Relaxed surfaces of MnZnNi6 (Fm-3m)

Miller indices refer to the conventional cell with roughly a = 7.1 Å. A slab's termination, or an adsorbate's site, needn't be the most stable one. Unless it was free, the lattice is the bulk crystal's, which may come from another functional.

A (221) slab (9 Mn, 54 Ni and 9 Zn atoms, net moment 64.2 μB), relaxed in r2SCAN with the first 28 atoms held:
72
Lattice="5.001 0 0 0 15.003 0 0 0 24.8887" pbc="T T F"
Ni 1.25 6.251 10.676
Ni 3.751 6.251 10.676
Ni 1.25 13.753 10.676
Ni 3.751 13.753 10.676
Ni 0 0.834 11.266
Zn 2.501 0.834 11.266
Mn 0 8.335 11.266
Ni 2.501 8.335 11.266
Ni 1.25 2.917 11.855
Ni 3.751 2.917 11.855
Ni 1.25 10.419 11.855
Ni 3.751 10.419 11.855
Zn 0 5.001 12.444
Ni 2.501 5.001 12.444
Ni 0 12.503 12.444
Mn 2.501 12.503 12.444
Ni 1.25 7.085 13.034
Ni 3.751 7.085 13.034
Ni 1.25 14.586 13.034
Ni 3.751 14.586 13.034
Mn 0 1.667 13.623
Ni 2.501 1.667 13.623
Ni 0 9.169 13.623
Zn 2.501 9.169 13.623
Ni 1.25 3.751 14.212
Ni 3.751 3.751 14.212
Ni 1.25 11.252 14.212
Ni 3.751 11.252 14.212
Ni 1.259 1.319 7.277
Ni 3.742 1.319 7.277
Zn 0 3.411 7.652
Mn 2.501 10.755 7.682
Ni 2.501 3.328 7.801
Ni 0 10.861 7.881
Ni 1.246 5.419 8.388
Ni 3.755 5.419 8.388
Ni 1.263 12.871 8.359
Ni 3.738 12.871 8.359
Zn 2.501 7.538 8.8
Ni 2.501 14.945 8.846
Mn 0 14.96 8.887
Ni 0 7.475 8.953
Ni 1.238 2.075 9.506
Ni 3.763 2.075 9.506
Ni 1.249 9.552 9.476
Ni 3.752 9.552 9.476
Ni 0 4.148 10.081
Mn 2.501 4.163 10.109
Ni 2.501 11.645 10.07
Zn 0 11.662 10.144
Mn 2.501 5.841 14.775
Ni 0 5.852 14.787
Zn 0 13.35 14.764
Ni 2.501 13.358 14.804
Ni 1.264 0.433 15.389
Ni 3.737 0.433 15.389
Ni 1.254 7.945 15.4
Ni 3.747 7.945 15.4
Ni 2.501 10.025 15.94
Ni 0 2.552 16.009
Zn 2.501 2.581 16.028
Mn 0 9.961 16.1
Ni 1.22 4.639 16.52
Ni 3.781 4.639 16.52
Ni 1.25 12.104 16.495
Ni 3.751 12.104 16.495
Ni 2.501 6.671 17.034
Zn 0 6.735 17.129
Ni 0 14.181 17.086
Mn 2.501 14.117 17.255
Ni 1.233 1.205 17.612
Ni 3.768 1.205 17.612
